Relaxed structures from a DFT study of C2H2 adsorbed on Rh(111) precovered with 11.9 O per nm²

They can include metastable forms and reference structures, such as a clean host or a free molecule. Learned potentials proposed many of the starting structures, and made any amorphous part.

A slab (C2H2O12Rh64), relaxed in rev-vdW-DF2 with the first 32 atoms held:
80
Lattice="10.7803 0 0 -5.3901 9.336 0 0 0 22.5" pbc="T T F"
Rh 0 1.556 6
Rh 2.695 1.556 6
Rh 5.39 1.556 6
Rh 8.085 1.556 6
Rh -1.347 3.89 6
Rh 1.347 3.89 6
Rh 4.043 3.89 6
Rh 6.738 3.89 6
Rh -2.695 6.224 6
Rh 0 6.224 6
Rh 2.695 6.224 6
Rh 5.39 6.224 6
Rh -4.043 8.558 6
Rh -1.348 8.558 6
Rh 1.348 8.558 6
Rh 4.043 8.558 6
Rh 1.347 0.778 8.2
Rh 4.043 0.778 8.2
Rh 6.738 0.778 8.2
Rh 9.433 0.778 8.2
Rh 0 3.112 8.2
Rh 2.695 3.112 8.2
Rh 5.39 3.112 8.2
Rh 8.085 3.112 8.2
Rh -1.347 5.446 8.2
Rh 1.347 5.446 8.2
Rh 4.043 5.446 8.2
Rh 6.738 5.446 8.2
Rh -2.695 7.78 8.2
Rh 0 7.78 8.2
Rh 2.695 7.78 8.2
Rh 5.39 7.78 8.2
Rh 6.732 2.327 10.342
Rh 6.734 6.988 10.331
Rh 5.399 0.007 10.368
Rh 8.087 0 10.38
Rh 10.775 0.002 10.407
Rh -1.346 2.335 10.385
Rh 1.357 2.338 10.379
Rh 4.048 2.34 10.367
Rh -2.696 4.667 10.375
Rh 0.005 4.669 10.377
Rh 2.695 4.669 10.387
Rh 5.391 4.667 10.385
Rh -1.345 7.011 10.379
Rh 1.35 7.003 10.391
Rh 4.043 6.992 10.367
Rh -2.708 9.33 10.387
Rh 2.688 1.532 12.565
Rh 8.097 1.574 12.603
Rh 6.736 3.912 12.601
Rh -2.761 6.278 12.572
Rh 5.464 6.268 12.591
Rh -1.388 8.588 12.588
Rh 4.099 8.614 12.645
Rh 0.011 1.499 12.707
Rh -1.383 3.916 12.686
Rh 1.344 3.89 12.692
Rh 4.055 3.917 12.749
Rh -0.041 6.246 12.706
Rh 2.744 6.26 12.722
Rh -4.036 8.558 12.663
Rh 1.35 8.576 12.745
Rh 5.369 1.558 12.877
O 2.669 3.038 13.847
O 8.058 3.122 13.839
O -1.471 5.514 13.847
O 3.884 0.707 13.899
O 6.845 0.793 13.912
O -0.026 3.089 13.852
O 5.447 3.22 13.913
O 1.345 5.467 13.863
O 4.167 5.537 13.869
O -4.015 7.003 13.927
O -0.102 7.817 13.857
O 2.78 7.826 13.882
C 10.174 0.224 14.29
C 0.768 0.294 14.272
H 9.486 0.464 15.107
H 1.448 0.585 15.08

A slab (C2H2O12Rh64), relaxed in rev-vdW-DF2 with the first 32 atoms held:
80
Lattice="10.7803 0 0 -5.3901 9.336 0 0 0 22.5" pbc="T T F"
Rh 0 1.556 6
Rh 2.695 1.556 6
Rh 5.39 1.556 6
Rh 8.085 1.556 6
Rh -1.347 3.89 6
Rh 1.347 3.89 6
Rh 4.043 3.89 6
Rh 6.738 3.89 6
Rh -2.695 6.224 6
Rh 0 6.224 6
Rh 2.695 6.224 6
Rh 5.39 6.224 6
Rh -4.043 8.558 6
Rh -1.348 8.558 6
Rh 1.348 8.558 6
Rh 4.043 8.558 6
Rh 1.347 0.778 8.2
Rh 4.043 0.778 8.2
Rh 6.738 0.778 8.2
Rh 9.433 0.778 8.2
Rh 0 3.112 8.2
Rh 2.695 3.112 8.2
Rh 5.39 3.112 8.2
Rh 8.085 3.112 8.2
Rh -1.347 5.446 8.2
Rh 1.347 5.446 8.2
Rh 4.043 5.446 8.2
Rh 6.738 5.446 8.2
Rh -2.695 7.78 8.2
Rh 0 7.78 8.2
Rh 2.695 7.78 8.2
Rh 5.39 7.78 8.2
Rh 5.4 0.007 10.372
Rh 10.773 0.005 10.371
Rh 1.349 2.335 10.373
Rh 4.047 2.335 10.373
Rh 6.746 2.325 10.379
Rh 9.43 2.324 10.377
Rh 8.086 4.643 10.384
Rh 0.005 4.674 10.375
Rh 2.698 4.668 10.386
Rh 5.391 4.671 10.374
Rh -4.042 7.003 10.362
Rh -1.344 7.002 10.366
Rh 1.356 7.008 10.366
Rh 4.038 7.005 10.366
Rh -2.69 9.326 10.377
Rh 2.695 9.328 10.388
Rh 8.079 1.636 12.623
Rh -2.699 6.237 12.56
Rh -0.042 6.259 12.562
Rh 5.422 6.255 12.561
Rh -4 8.513 12.598
Rh -1.399 8.512 12.6
Rh -0.03 1.574 12.705
Rh 2.688 1.554 12.665
Rh 5.405 1.573 12.708
Rh 1.308 3.913 12.697
Rh 4.068 3.909 12.694
Rh -1.424 3.974 12.657
Rh 6.801 3.971 12.662
Rh 2.689 6.237 12.77
Rh 1.313 8.573 12.812
Rh 4.063 8.573 12.799
O 1.364 0.707 13.829
O 4.013 0.706 13.83
O 2.689 3.112 13.85
O 6.78 0.879 13.888
O 9.38 0.875 13.885
O -0.092 3.166 13.866
O 5.467 3.165 13.868
O 1.228 5.476 13.854
O 4.152 5.473 13.85
O -0.154 7.713 13.884
O 5.533 7.714 13.876
O 2.693 7.782 13.949
C -2.016 5.096 14.25
C 7.397 5.092 14.25
H 6.702 5.348 15.057
H -1.32 5.35 15.055

A slab (C2H2O12Rh64), relaxed in rev-vdW-DF2 with the first 32 atoms held:
80
Lattice="10.7803 0 0 -5.3901 9.336 0 0 0 22.5" pbc="T T F"
Rh 0 1.556 6
Rh 2.695 1.556 6
Rh 5.39 1.556 6
Rh 8.085 1.556 6
Rh -1.347 3.89 6
Rh 1.347 3.89 6
Rh 4.043 3.89 6
Rh 6.738 3.89 6
Rh -2.695 6.224 6
Rh 0 6.224 6
Rh 2.695 6.224 6
Rh 5.39 6.224 6
Rh -4.043 8.558 6
Rh -1.348 8.558 6
Rh 1.348 8.558 6
Rh 4.043 8.558 6
Rh 1.347 0.778 8.2
Rh 4.043 0.778 8.2
Rh 6.738 0.778 8.2
Rh 9.433 0.778 8.2
Rh 0 3.112 8.2
Rh 2.695 3.112 8.2
Rh 5.39 3.112 8.2
Rh 8.085 3.112 8.2
Rh -1.347 5.446 8.2
Rh 1.347 5.446 8.2
Rh 4.043 5.446 8.2
Rh 6.738 5.446 8.2
Rh -2.695 7.78 8.2
Rh 0 7.78 8.2
Rh 2.695 7.78 8.2
Rh 5.39 7.78 8.2
Rh 2.698 0.002 10.379
Rh 8.087 0 10.377
Rh -1.348 2.334 10.377
Rh 1.351 2.334 10.379
Rh 4.054 2.342 10.36
Rh 6.73 2.339 10.361
Rh -2.684 4.675 10.367
Rh 0.003 4.669 10.385
Rh 2.685 4.675 10.367
Rh 5.391 4.657 10.367
Rh -1.347 7.004 10.385
Rh 1.35 7.003 10.385
Rh 4.05 6.992 10.371
Rh 6.736 6.993 10.371
Rh 0.001 9.324 10.37
Rh 5.391 9.329 10.404
Rh 2.691 1.573 12.555
Rh 5.382 1.623 12.64
Rh 8.074 1.573 12.558
Rh 4.091 3.876 12.635
Rh 6.677 3.877 12.632
Rh 5.383 6.272 12.589
Rh -4.107 8.608 12.641
Rh 4.088 8.606 12.643
Rh -0.005 1.496 12.701
Rh -1.38 3.874 12.714
Rh 1.368 3.874 12.714
Rh -2.744 6.239 12.715
Rh -0.01 6.237 12.702
Rh 2.726 6.236 12.71
Rh -1.373 8.601 12.733
Rh 1.354 8.598 12.728
O 2.749 3.064 13.849
O 8.019 3.065 13.85
O 4.119 5.441 13.847
O 6.647 5.441 13.85
O 4.006 0.872 13.856
O 6.759 0.868 13.854
O -0.006 3.058 13.872
O -1.372 5.451 13.868
O 1.357 5.451 13.867
O -2.79 7.824 13.875
O -0.008 7.8 13.882
O 2.771 7.822 13.875
C 0.676 0.25 14.292
C 10.086 0.251 14.291
H 1.373 0.498 15.098
H 9.391 0.501 15.098

A slab (C2H2O12Rh64), relaxed in rev-vdW-DF2 with the first 32 atoms held:
80
Lattice="10.7803 0 0 -5.3901 9.336 0 0 0 22.5" pbc="T T F"
Rh 0 1.556 6
Rh 2.695 1.556 6
Rh 5.39 1.556 6
Rh 8.085 1.556 6
Rh -1.347 3.89 6
Rh 1.347 3.89 6
Rh 4.043 3.89 6
Rh 6.738 3.89 6
Rh -2.695 6.224 6
Rh 0 6.224 6
Rh 2.695 6.224 6
Rh 5.39 6.224 6
Rh -4.043 8.558 6
Rh -1.348 8.558 6
Rh 1.348 8.558 6
Rh 4.043 8.558 6
Rh 1.347 0.778 8.2
Rh 4.043 0.778 8.2
Rh 6.738 0.778 8.2
Rh 9.433 0.778 8.2
Rh 0 3.112 8.2
Rh 2.695 3.112 8.2
Rh 5.39 3.112 8.2
Rh 8.085 3.112 8.2
Rh -1.347 5.446 8.2
Rh 1.347 5.446 8.2
Rh 4.043 5.446 8.2
Rh 6.738 5.446 8.2
Rh -2.695 7.78 8.2
Rh 0 7.78 8.2
Rh 2.695 7.78 8.2
Rh 5.39 7.78 8.2
Rh 0.003 0.002 10.364
Rh 2.706 0.009 10.371
Rh 5.393 0.005 10.383
Rh 8.069 0.006 10.383
Rh -1.34 2.335 10.372
Rh 1.353 2.342 10.369
Rh 4.037 2.339 10.383
Rh 6.74 2.333 10.392
Rh -2.694 4.668 10.375
Rh -0.001 4.67 10.385
Rh 2.693 4.659 10.377
Rh 5.388 4.659 10.372
Rh -1.345 7.005 10.373
Rh 1.355 6.992 10.369
Rh 4.039 6.991 10.353
Rh 6.731 7.008 10.379
Rh 4.046 8.564 12.524
Rh -0.016 1.526 12.564
Rh 5.404 1.562 12.597
Rh 2.725 6.304 12.597
Rh 5.352 6.317 12.606
Rh -4.111 8.553 12.605
Rh 1.413 8.592 12.644
Rh 8.089 1.458 12.715
Rh -1.359 3.86 12.687
Rh 6.715 3.889 12.712
Rh -2.717 6.243 12.667
Rh 0.017 6.257 12.684
Rh -1.349 8.584 12.713
Rh 2.667 1.543 12.82
Rh 1.35 3.905 12.767
Rh 4.043 3.947 12.814
O -1.359 5.454 13.839
O 6.668 5.522 13.834
O -2.783 7.807 13.842
O 1.188 0.695 13.884
O 4.136 0.788 13.888
O -0.044 3.021 13.851
O 5.428 3.047 13.89
O 8.078 3.045 13.866
O 1.411 5.553 13.851
O 4.038 5.649 13.897
O 0.072 7.824 13.862
O 2.678 3.135 13.956
C 8.944 0.092 14.249
C 7.571 0.135 14.294
H 9.649 0.36 15.045
H 6.913 0.36 15.14

A slab (O12Rh64), relaxed in rev-vdW-DF2 with the first 32 atoms held:
76
Lattice="10.7803 0 0 -5.3901 9.336 0 0 0 22.5" pbc="T T F"
Rh 0 1.556 6
Rh 2.695 1.556 6
Rh 5.39 1.556 6
Rh 8.085 1.556 6
Rh -1.347 3.89 6
Rh 1.347 3.89 6
Rh 4.043 3.89 6
Rh 6.738 3.89 6
Rh -2.695 6.224 6
Rh 0 6.224 6
Rh 2.695 6.224 6
Rh 5.39 6.224 6
Rh -4.043 8.558 6
Rh -1.348 8.558 6
Rh 1.348 8.558 6
Rh 4.043 8.558 6
Rh 1.347 0.778 8.2
Rh 4.043 0.778 8.2
Rh 6.738 0.778 8.2
Rh 9.433 0.778 8.2
Rh 0 3.112 8.2
Rh 2.695 3.112 8.2
Rh 5.39 3.112 8.2
Rh 8.085 3.112 8.2
Rh -1.347 5.446 8.2
Rh 1.347 5.446 8.2
Rh 4.043 5.446 8.2
Rh 6.738 5.446 8.2
Rh -2.695 7.78 8.2
Rh 0 7.78 8.2
Rh 2.695 7.78 8.2
Rh 5.39 7.78 8.2
Rh 6.739 6.987 10.336
Rh 5.397 0.004 10.37
Rh 8.086 0.005 10.364
Rh 1.359 2.333 10.372
Rh 4.049 2.342 10.384
Rh 6.726 2.331 10.353
Rh 9.427 2.331 10.375
Rh -2.695 4.668 10.387
Rh 0.003 4.664 10.382
Rh 2.692 4.669 10.398
Rh 5.391 4.668 10.394
Rh -1.344 7.004 10.38
Rh 1.35 7 10.397
Rh 4.041 6.991 10.357
Rh -5.384 9.329 10.359
Rh -2.695 9.334 10.377
Rh -4.088 8.577 12.525
Rh 4.085 8.63 12.53
Rh -0.01 1.464 12.562
Rh 2.64 1.502 12.623
Rh 8.107 1.555 12.637
Rh 6.738 3.916 12.621
Rh -2.791 6.288 12.616
Rh 5.453 6.277 12.621
Rh -1.397 8.571 12.583
Rh -1.372 3.888 12.709
Rh 1.326 3.857 12.713
Rh -0.046 6.236 12.707
Rh 2.753 6.261 12.749
Rh 5.354 1.544 12.847
Rh 4.041 3.914 12.754
Rh 1.37 8.565 12.761
O -0.03 2.921 13.841
O 3.874 0.681 13.9
O 6.828 0.789 13.914
O 2.658 3.023 13.866
O 8.057 3.107 13.851
O 5.438 3.197 13.895
O -1.477 5.505 13.853
O 1.329 5.454 13.869
O 4.165 5.527 13.895
O -4.062 7.178 13.918
O -0.099 7.807 13.854
O 2.889 7.894 13.868
